Relaxed structures from a DFT study of the aqueous cleavage of the Si-H bond of Si(OSiH3)3-H (a cluster model of silicon's native oxide) by water (helped by H3PO4); 3 further explicit waters

They can include metastable forms and fragments. Learned potentials proposed many of the starting structures.

The reactants' complex (21 H, 11 O, 1 P and 4 Si atoms, singlet), relaxed in B3LYP-D4 in a continuum of water:
37
pbc="F F F"
Si -0.942 1.588 2.749
O -1.207 1.746 1.105
Si -0.924 2.928 -0.016
O 0.523 3.595 0.262
Si 2.169 3.646 0.174
O -1.031 2.237 -1.468
Si -0.635 1.835 -3.012
H -1.95 3.966 0.124
O 0.536 -4.583 0.733
O -0.151 -0.967 -1.31
P -1.235 -1.558 -0.348
O -2.055 -2.573 -1.194
O -2.322 -0.444 -0.077
O -0.647 -2.109 0.912
O 1.573 -0.975 2.059
O -0.992 -4.876 -1.484
O 1.641 0.483 -0.216
H -1.329 0.21 3.108
H -1.787 2.57 3.468
H 0.484 1.841 3.045
H 2.767 2.85 1.267
H 2.561 5.067 0.334
H 2.63 3.159 -1.146
H -0.775 3.041 -3.865
H 0.764 1.356 -3.076
H -1.567 0.789 -3.483
H 0.261 -5.133 1.482
H 0.137 -3.696 0.9
H 0.585 -0.388 -0.881
H -1.622 -3.499 -1.344
H -1.962 0.367 0.365
H 0.777 -1.44 1.707
H 2.26 -1.656 2.114
H -0.373 -4.9 -0.705
H -0.426 -4.928 -2.27
H 2.495 0.424 -0.67
H 1.767 0.025 0.656

The products' complex (21 H, 11 O, 1 P and 4 Si atoms, singlet), relaxed in B3LYP-D4 in a continuum of water:
37
pbc="F F F"
Si -0.074 0.988 -3.052
O 0.834 0.277 -1.87
Si 1.042 -0.934 -0.822
O 1.732 -2.217 -1.513
Si 2.359 -2.967 -2.845
O -0.436 -1.391 -0.253
Si -1.314 -2.815 -0.229
H -3.37 -0.063 -1.1
O 0.296 3.644 0.081
O 0.712 1.465 1.738
P -0.549 1.034 2.423
O -1.3 2.141 3.206
O -0.321 -0.076 3.498
O -1.613 0.507 1.372
O 1.341 -1.908 2.775
O 1.971 -0.462 0.426
O -1.545 4.338 1.949
H 0.843 1.46 -4.113
H -1.037 0.008 -3.605
H -0.803 2.137 -2.466
H 1.653 -4.255 -3.025
H 2.16 -2.104 -4.033
H 3.803 -3.204 -2.621
H -1.69 -3.18 -1.613
H -0.492 -3.886 0.375
H -2.514 -2.551 0.59
H -0.143 3.35 -0.732
H 0.516 2.816 0.569
H -3.085 -0.309 -1.762
H -1.251 -0.153 0.73
H 0.346 -0.811 3.241
H 1.742 -1.528 1.963
H -0.887 4.207 1.213
H -1.215 5.092 2.463
H 1.63 0.329 0.929
H 2.077 -2.03 3.395
H -1.417 3.051 2.72

An intermediate (21 H, 11 O, 1 P and 4 Si atoms, singlet), relaxed in B3LYP-D4 in a continuum of water:
37
pbc="F F F"
Si -1.738 -0.052 -3.003
O -1.469 0.149 -1.37
Si -1.084 -1.006 -0.228
O 0.455 -0.79 0.398
Si 1.859 -1.55 -0.116
O -0.664 -2.225 -1.348
Si -0.974 -3.781 -1.746
H -2.08 -1.799 0.507
O -1.749 0.372 1.113
O 1.164 2.806 3.803
P 1.174 2.196 2.461
O -0.035 2.687 1.57
O 1.024 0.622 2.581
O 2.498 2.498 1.682
O -0.024 2.504 -1.011
O -1.437 -0.384 3.652
O 2.604 1.805 -0.789
H -0.487 -0.39 -3.717
H -2.76 -1.096 -3.236
H -2.238 1.256 -3.485
H 2.936 -0.986 0.726
H 2.131 -1.277 -1.541
H 1.769 -3.007 0.123
H -1.635 -3.839 -3.074
H 0.298 -4.541 -1.812
H -1.864 -4.413 -0.737
H -1.309 1.244 1.171
H -1.742 0.026 2.052
H 2.567 2.204 0.7
H 0.057 2.697 0.558
H 0.79 0.133 1.739
H 3.21 2.363 -1.3
H -0.394 3.243 -1.518
H -0.495 -0.127 3.605
H -1.431 -1.339 3.818
H 1.697 2.065 -1.074
H -0.623 1.735 -1.153

An intermediate (21 H, 11 O, 1 P and 4 Si atoms, singlet), relaxed in B3LYP-D4 in a continuum of water:
37
pbc="F F F"
Si 1.293 2.038 3.552
O 0.645 1.292 2.257
Si 1.149 0.255 0.932
O 1.672 -0.848 -0.403
Si 2.958 -0.577 -1.406
O 0.458 1.31 -0.212
Si -0.224 2.807 0.065
H 2.573 0.382 1.335
O 0.674 -3.136 -0.936
O -1.391 -2.333 -2.248
P -1.778 -0.954 -1.83
O -2.031 -0.812 -0.282
O -3.119 -0.538 -2.503
O -0.703 0.121 -2.231
O 0.05 -3.704 1.477
O -3.742 1.949 -2.183
O 0.035 -0.947 1.417
H 2.759 2.241 3.388
H 0.65 3.365 3.73
H 1.074 1.244 4.791
H 4.237 -0.582 -0.652
H 2.831 0.727 -2.104
H 2.977 -1.67 -2.406
H -0.59 3.308 -1.283
H -1.454 2.722 0.883
H 0.749 3.738 0.679
H 0.371 -3.512 -0.033
H 1.076 -2.211 -0.7
H -0.159 -2.921 -1.484
H -1.255 -0.965 0.334
H -3.382 0.441 -2.377
H 0.022 -2.73 1.633
H -0.855 -4.017 1.63
H -4.015 2.127 -1.268
H -2.949 2.494 -2.313
H -0.195 0.567 -1.481
H -0.413 -0.672 2.232
